Relaxed structures: Pm-3m SrTiO3(110) on Pnnm RuSb2(110)

4 cells of SrTiO3(110) on 3 of RuSb2(110), with [1-1-2] along [1-11]; the film is strained by +0.5% and −0.5% in the plane and +0.1% along its normal. The learned potential PET-MAD placed the film on the substrate, for up to three pairs of terminations. DFT then relaxed up to 6 Å on each side of the interface, with the rest of the substrate held and the rest of the film rigid, and the same atoms of each slab alone.

The strained slab of Pm-3m SrTiO3(110) alone (84 O, 28 Sr and 28 Ti atoms), relaxed in r2SCAN+rVV10:
140
Lattice="3.2012 8.9645 0 -9.6037 0 0 0 0 32" pbc="T T F"
O -4.053 0.282 6.681
O -0.855 2.523 6.682
O -7.246 4.755 6.68
O -4.05 6.993 6.679
O -6.703 0.625 7.604
O -3.494 2.866 7.628
O -0.288 5.117 7.604
O -6.701 7.359 7.597
Sr -1.773 0.456 7.723
Ti -4.861 1.42 7.724
Sr -8.176 2.692 7.721
Ti -1.654 3.667 7.725
Sr -4.967 4.929 7.735
Ti 1.551 5.901 7.713
Sr -1.769 7.178 7.718
Ti -4.857 8.137 7.713
O -9.132 0.661 8.947
O -5.936 2.895 8.94
O -2.721 5.148 8.938
O 0.473 7.386 8.946
O -4.332 0.652 9.277
O -1.108 2.91 9.277
O -7.516 5.145 9.271
O -4.325 7.378 9.272
Sr -6.586 0.481 10.512
O -1.822 0.518 10.464
Ti -0.145 1.574 10.457
Sr -3.374 2.719 10.515
O -8.218 2.751 10.473
Ti -6.545 3.813 10.457
O -5.012 4.983 10.461
Sr -0.167 4.965 10.517
Ti -3.34 6.057 10.457
Sr -6.575 7.2 10.519
O -1.817 7.232 10.473
Ti -0.144 8.299 10.456
O -8.973 0.447 11.787
O -5.769 2.69 11.786
O -2.567 4.93 11.784
O 0.635 7.175 11.787
O -4.173 0.451 11.917
O -0.972 2.69 11.918
O -7.372 4.935 11.912
O -4.177 7.17 11.913
O -6.581 0.469 13.231
Sr -1.779 0.469 13.231
Ti -4.98 1.589 13.231
Sr -8.181 2.71 13.231
O -3.38 2.71 13.231
Ti -1.779 3.83 13.231
Sr -4.98 4.951 13.231
O -0.178 4.951 13.231
Ti 1.422 6.072 13.231
O -6.581 7.192 13.231
Sr -1.779 7.192 13.231
Ti -4.98 8.313 13.231
O -8.982 0.469 14.612
O -4.18 0.469 14.612
O -5.781 2.71 14.612
O -0.979 2.71 14.612
O -7.381 4.951 14.612
O -2.579 4.951 14.612
O -4.18 7.192 14.612
O 0.622 7.192 14.612
Sr -6.581 0.469 15.993
O -1.779 0.469 15.993
Ti -0.178 1.589 15.993
O -8.181 2.71 15.993
Sr -3.38 2.71 15.993
Ti -6.581 3.83 15.993
O -4.98 4.951 15.993
Sr -0.178 4.951 15.993
Ti -3.38 6.072 15.993
Sr -6.581 7.192 15.993
O -1.779 7.192 15.993
Ti -0.178 8.313 15.993
O -8.982 0.469 17.375
O -4.18 0.469 17.375
O -5.781 2.71 17.375
O -0.979 2.71 17.375
O -7.381 4.951 17.375
O -2.579 4.951 17.375
O -4.18 7.192 17.375
O 0.622 7.192 17.375
O -6.581 0.469 18.756
Sr -1.779 0.469 18.756
Ti -4.98 1.589 18.756
Sr -8.181 2.71 18.756
O -3.38 2.71 18.756
Ti -1.779 3.83 18.756
Sr -4.98 4.951 18.756
O -0.178 4.951 18.756
Ti 1.422 6.072 18.756
O -6.581 7.192 18.756
Sr -1.779 7.192 18.756
Ti -4.98 8.313 18.756
O -8.982 0.469 20.137
O -4.18 0.469 20.137
O -5.781 2.71 20.137
O -0.979 2.71 20.137
O -7.381 4.951 20.137
O -2.579 4.951 20.137
O -4.18 7.192 20.137
O 0.622 7.192 20.137
Sr -6.562 0.445 21.484
O -1.788 0.479 21.52
Ti -0.144 1.536 21.53
O -8.19 2.721 21.52
Sr -3.361 2.686 21.484
Ti -6.546 3.777 21.53
Sr -0.16 4.927 21.484
O -4.989 4.962 21.52
Ti -3.345 6.018 21.53
Sr -6.562 7.168 21.484
O -1.788 7.203 21.52
Ti -0.144 8.259 21.53
O -4.282 0.613 22.753
O -1.081 2.854 22.753
O -7.483 5.095 22.753
O -4.282 7.336 22.753
O -9.092 0.609 23.02
O -5.891 2.85 23.02
O -2.69 5.091 23.02
O 0.511 7.332 23.02
Sr -1.743 0.403 24.254
Ti -4.82 1.37 24.304
Sr -8.145 2.644 24.254
Ti -1.619 3.611 24.304
Sr -4.944 4.886 24.254
Ti 1.582 5.852 24.304
Sr -1.743 7.127 24.254
Ti -4.82 8.093 24.304
O -6.674 0.594 24.421
O -3.472 2.835 24.421
O -0.271 5.076 24.421
O -6.674 7.317 24.421
O -4.014 0.221 25.335
O -0.813 2.462 25.335
O -7.215 4.703 25.335
O -4.014 6.944 25.335
